Relaxed surfaces of SrTaO3 (Pm-3m)

Miller indices refer to the conventional cell with roughly a = 4.1 Å. A slab's termination, or an adsorbate's site, needn't be the most stable one. Unless it was free, the lattice is the bulk crystal's, which may come from another functional.

A (110) slab (30 O, 10 Sr and 10 Ta atoms), relaxed in r2SCAN with the first 20 atoms held:
50
Lattice="6.9828 0 0 2.3276 6.5834 0 0 0 28.2282" pbc="T T F"
O 4.655 0.823 11.976
O 6.983 2.469 11.976
O 2.328 4.115 11.976
O 4.655 5.76 11.976
Sr 0 0 13.401
Ta 3.491 0 13.401
O 2.328 1.646 13.401
Ta 1.164 3.292 13.401
Sr 4.655 3.292 13.401
O 6.983 4.938 13.401
O 4.655 0.823 14.827
O 6.983 2.469 14.827
O 2.328 4.115 14.827
O 4.655 5.76 14.827
O 0 0 16.252
Sr 2.328 1.646 16.252
Ta 5.819 1.646 16.252
O 4.655 3.292 16.252
Ta 3.491 4.938 16.252
Sr 6.983 4.938 16.252
Sr 3.942 2.787 7.61
Sr 8.597 6.079 7.61
O 6.035 1.799 8.188
O 3.707 5.09 8.188
O 1.879 1.329 8.28
O 6.534 4.62 8.28
Ta 7.59 2.898 8.37
Ta 5.262 6.19 8.37
O 4.292 0.566 9.356
O 1.964 3.858 9.356
Ta 5.799 1.632 10.373
O 4.591 3.246 10.402
Ta 3.471 4.923 10.373
O 9.246 6.538 10.402
Sr 2.293 1.621 10.81
Sr 6.948 4.913 10.81
O 4.574 0.766 17.412
O 2.247 4.057 17.412
O 6.997 2.479 17.494
O 4.67 5.771 17.494
O 2.327 1.645 18.845
O 6.982 4.937 18.845
Ta 3.537 0.032 19.168
Ta 1.209 3.324 19.168
Sr 0.099 0.07 19.922
Sr 4.754 3.362 19.922
O 4.746 0.887 20.235
O 2.419 4.179 20.235
O 7.048 2.515 20.346
O 4.721 5.807 20.346

A (100) slab (24 O, 8 Sr and 8 Ta atoms), relaxed in r2SCAN:
40
Lattice="4.0315 0 0 0 8.063 0 0 0 31.526" pbc="T T F"
O 2.016 6.519 7.798
Sr 0 0.031 7.869
Ta 2.016 6.09 9.58
O 2.016 4.068 9.709
O 0 2.045 9.78
Ta 2.016 2.128 9.759
O 0 6.126 9.826
O 2.016 8.053 9.985
Sr 0 4.114 11.584
Sr 0 8.056 11.675
O 2.016 1.891 11.771
O 2.016 5.911 11.762
Ta 2.016 5.976 13.74
O 0 1.943 13.784
Ta 2.016 1.95 13.751
O 2.016 3.956 13.789
O 0 5.975 13.764
O 2.016 7.983 13.787
O 2.016 1.927 15.774
Sr 0 3.96 15.757
O 2.016 5.958 15.752
Sr 0 7.991 15.769
O 2.016 3.951 17.739
O 0 5.975 17.743
O 2.016 7.987 17.737
O 0 1.944 17.762
Ta 2.016 1.944 17.786
Ta 2.016 5.981 17.775
O 2.016 1.88 19.764
O 2.016 5.922 19.755
Sr 0 0.083 19.942
Sr 0 4.025 19.851
O 2.016 4.022 21.541
O 0 2.094 21.7
O 0 6.076 21.746
O 2.016 0.036 21.817
Ta 2.016 6.16 21.767
Ta 2.016 2.058 21.946
O 2.016 2.488 23.728
Sr 0 4.062 23.657

A (210) slab (36 O, 12 Sr and 12 Ta atoms), relaxed in r2SCAN with the first 26 atoms held:
60
Lattice="4.0315 0 0 0 18.0295 0 0 0 26.2177" pbc="T T F"
O 2.016 0 11.306
O 0 4.507 11.306
Ta 2.016 4.507 11.306
O 2.016 9.015 11.306
O 0 13.522 11.306
Ta 2.016 13.522 11.306
O 2.016 2.704 12.207
Sr 0 7.212 12.207
O 2.016 11.719 12.207
Sr 0 16.227 12.207
O 0 0.901 13.109
Ta 2.016 0.901 13.109
O 2.016 5.409 13.109
O 0 9.916 13.109
Ta 2.016 9.916 13.109
O 2.016 14.424 13.109
Sr 0 3.606 14.01
O 2.016 8.113 14.01
Sr 0 12.621 14.01
O 2.016 17.128 14.01
O 2.016 1.803 14.912
O 0 6.31 14.912
Ta 2.016 6.31 14.912
O 2.016 10.818 14.912
O 0 15.325 14.912
Ta 2.016 15.325 14.912
O 2.016 9.291 7.626
O 2.016 15.788 8.004
Ta 2.016 11.136 8.099
O 0 11.407 8.103
Sr 0 14.416 8.551
O 2.016 0.77 8.728
Sr 0 5.63 8.899
Ta 2.016 8.38 9.314
O 2.016 12.689 9.449
Ta 2.016 17.065 9.37
O 2.016 3.8 9.517
O 0 8.214 9.516
O 0 16.981 9.636
Sr 0 1.765 9.875
O 2.016 6.387 10.566
Sr 0 10.764 10.622
O 2.016 15.351 10.633
O 2.016 4.411 15.549
O 2.016 13.402 15.542
Sr 0 0.28 15.683
Sr 0 8.887 16.318
O 0 2.824 16.616
O 2.016 6.958 16.74
Ta 2.016 11.516 16.746
O 0 11.69 16.678
Ta 2.016 2.824 16.831
O 2.016 15.427 17.04
O 2.016 9.859 17.535
Sr 0 14.148 17.531
O 2.016 1.032 17.577
Sr 0 5.341 17.554
O 0 17.038 17.919
Ta 2.016 17.125 17.88
O 2.016 4.058 18.214

A (310) slab (27 O, 9 Sr and 9 Ta atoms), relaxed in r2SCAN with the first 20 atoms held:
45
Lattice="4.0315 0 0 0 12.7488 0 0 0 26.2364" pbc="T T F"
Sr 0 1.275 10.887
O 0 7.649 10.887
Ta 2.016 7.649 10.887
O 2.016 5.737 11.525
O 2.016 12.111 11.525
O 0 3.825 12.162
Ta 2.016 3.825 12.162
Sr 0 10.199 12.162
O 2.016 1.912 12.8
O 2.016 8.287 12.8
O 0 0 13.437
Ta 2.016 0 13.437
Sr 0 6.374 13.437
O 2.016 4.462 14.074
O 2.016 10.836 14.074
Sr 0 2.55 14.712
O 0 8.924 14.712
Ta 2.016 8.924 14.712
O 2.016 0.637 15.349
O 2.016 7.012 15.349
O 2.016 4.348 7.876
O 2.016 10.442 7.966
O 0 2.52 8.487
Ta 2.016 2.588 8.503
Sr 0 9.069 8.493
O 2.016 0.602 8.996
Sr 0 5.326 9.013
O 2.016 7.224 8.971
Ta 2.016 11.469 9.523
O 0 11.432 9.727
O 2.016 3.023 10.341
O 2.016 9.622 10.488
Sr 0 11.585 15.785
O 0 5.043 15.958
Ta 2.016 5.083 16.059
O 2.016 3.143 16.564
O 2.016 9.429 16.728
O 0 1.172 17.245
Sr 0 7.757 17.228
Ta 2.016 0.971 17.44
O 2.016 5.798 17.825
O 0 10.532 18.185
Ta 2.016 10.799 18.232
Sr 0 3.589 18.259
O 2.016 12.566 18.964

A (221) slab (48 O, 16 Sr and 16 Ta atoms), relaxed in r2SCAN with the first 26 atoms held:
80
Lattice="9.0147 0 0 -3.6059 10.8177 0 0 0 26.1507" pbc="T T F"
O 8.113 1.202 11.732
Ta 2.704 3.906 11.732
O 7.212 3.906 11.732
O 6.31 6.611 11.732
Ta 0.901 9.315 11.732
O 5.409 9.315 11.732
Sr 5.409 1.803 12.403
O 4.507 4.507 12.403
Sr 3.606 7.212 12.403
O 2.704 9.916 12.403
O 2.704 2.404 13.075
O 1.803 5.108 13.075
Ta 6.31 5.108 13.075
O 0.901 7.813 13.075
O 0 10.517 13.075
Ta 4.507 10.517 13.075
O 0.901 0.3 13.747
Sr 0 3.005 13.747
O -0.901 5.709 13.747
Sr -1.803 8.414 13.747
Ta 2.704 0.901 14.419
O 7.212 0.901 14.419
O 6.31 3.606 14.419
Ta 0.901 6.31 14.419
O 5.409 6.31 14.419
O 4.507 9.015 14.419
O 3.299 0.091 7.716
O 4.308 2.851 7.769
O 3.799 5.725 7.859
Ta 1.447 0.403 8.229
Sr 1.845 3.916 8.261
Sr 5.895 4.619 8.449
O 1.117 6.381 8.383
Sr 0.008 8.545 8.444
Ta 4.092 1.452 8.929
Ta 2.848 6.804 8.987
O -2.674 9.544 8.957
O 0.099 1.425 9.15
O -0.713 4.103 9.068
O -1.834 6.864 9.131
O 6.297 2.137 9.765
Sr 3.589 10.192 9.774
O 4.412 7.68 9.925
Ta 8.033 2.721 10.309
Ta 6.297 7.996 10.325
O 4.511 0.003 10.395
O 1.738 8.14 10.431
O 3.545 2.617 10.499
O 2.626 5.5 10.537
Sr -0.047 5.919 10.805
O -0.937 8.73 11.069
O 0.879 3.295 11.165
Sr 1.788 0.631 11.286
Sr 3.724 4.271 14.916
O 4.492 1.548 15.046
O 2.752 6.893 14.974
Sr 1.816 9.659 15.333
O -0.822 10.098 15.539
O 1.042 4.682 15.604
O 0.045 7.408 15.743
O 1.736 1.879 15.835
Ta 4.47 7.523 15.831
Ta 6.382 2.179 15.901
O 6.332 8.031 16.24
O -0.871 2.812 16.433
Sr 5.156 10.759 16.712
Sr -1.767 5.403 16.841
O 6.265 0.675 16.995
O 5.271 3.402 17.037
O 3.584 8.694 16.974
Ta 1.331 3.485 17.069
O 4.295 5.955 17.079
Ta -1.042 8.72 17.247
O 0.738 9.316 17.583
Sr 3.779 0.842 17.712
Ta 3.726 4.311 18.037
Sr 1.721 7.151 18.003
O -1.909 10.137 18.08
O -0.903 7.181 18.273
O 2.581 2.835 18.512

A (100) slab (48 O, 16 Sr and 16 Ta atoms), relaxed in r2SCAN:
80
Lattice="4.0315 0 0 0 16.126 0 0 0 31.526" pbc="T T F"
O 2.016 13.863 7.847
O 2.016 10.628 7.859
Sr 0 12.097 7.861
Sr 0 0.063 7.972
Ta 2.016 10.07 9.638
Ta 2.016 2.108 9.727
O 2.016 8.092 9.662
O 2.016 16.098 9.707
O 0 2.018 9.767
O 2.016 4.061 9.803
O 0 6.069 9.776
Ta 2.016 6.088 9.801
O 0 10.151 9.828
O 0 14.112 9.808
Ta 2.016 14.107 9.757
O 2.016 12.111 10.122
Sr 0 4.042 11.615
Sr 0 8.115 11.566
O 2.016 1.752 11.746
O 2.016 6.171 11.714
O 2.016 9.892 11.755
Sr 0 12.037 11.764
O 2.016 14.295 11.817
Sr 0 16.119 11.751
O 2.016 3.989 13.536
O 2.016 12.072 13.62
Ta 2.016 1.988 13.738
O 0 6.015 13.726
Ta 2.016 6.021 13.717
O 0 1.979 13.752
Ta 2.016 10.044 13.757
O 0 10.054 13.771
O 0 14.082 13.817
Ta 2.016 14.08 13.799
O 2.016 8.042 13.918
O 2.016 16.095 13.996
Sr 0 4.001 15.721
O 2.016 5.831 15.725
Sr 0 8.03 15.725
O 2.016 2.18 15.754
O 2.016 10.243 15.772
Sr 0 12.064 15.805
O 2.016 13.894 15.801
Sr 0 16.093 15.801
O 2.016 8.032 17.53
O 2.016 16.105 17.608
O 0 6.019 17.709
Ta 2.016 6.017 17.727
O 0 1.991 17.756
Ta 2.016 1.981 17.769
O 0 10.042 17.774
Ta 2.016 10.051 17.788
O 0 14.078 17.8
Ta 2.016 14.084 17.809
O 2.016 4.009 17.906
O 2.016 12.052 17.99
O 2.016 6.232 19.71
O 2.016 1.829 19.771
Sr 0 3.974 19.762
Sr 0 8.056 19.775
O 2.016 9.816 19.78
O 2.016 14.234 19.812
Sr 0 12.105 19.911
Sr 0 0.052 19.96
O 2.016 4.048 21.404
O 0 2.088 21.698
O 0 6.049 21.718
O 2.016 12.124 21.723
Ta 2.016 14.151 21.725
Ta 2.016 6.044 21.769
O 2.016 8.035 21.819
O 0 10.081 21.759
Ta 2.016 10.171 21.799
O 0 14.132 21.75
O 2.016 0.029 21.864
Ta 2.016 2.007 21.888
Sr 0 8.126 23.554
O 2.016 2.565 23.667
Sr 0 4.034 23.665
O 2.016 5.8 23.679
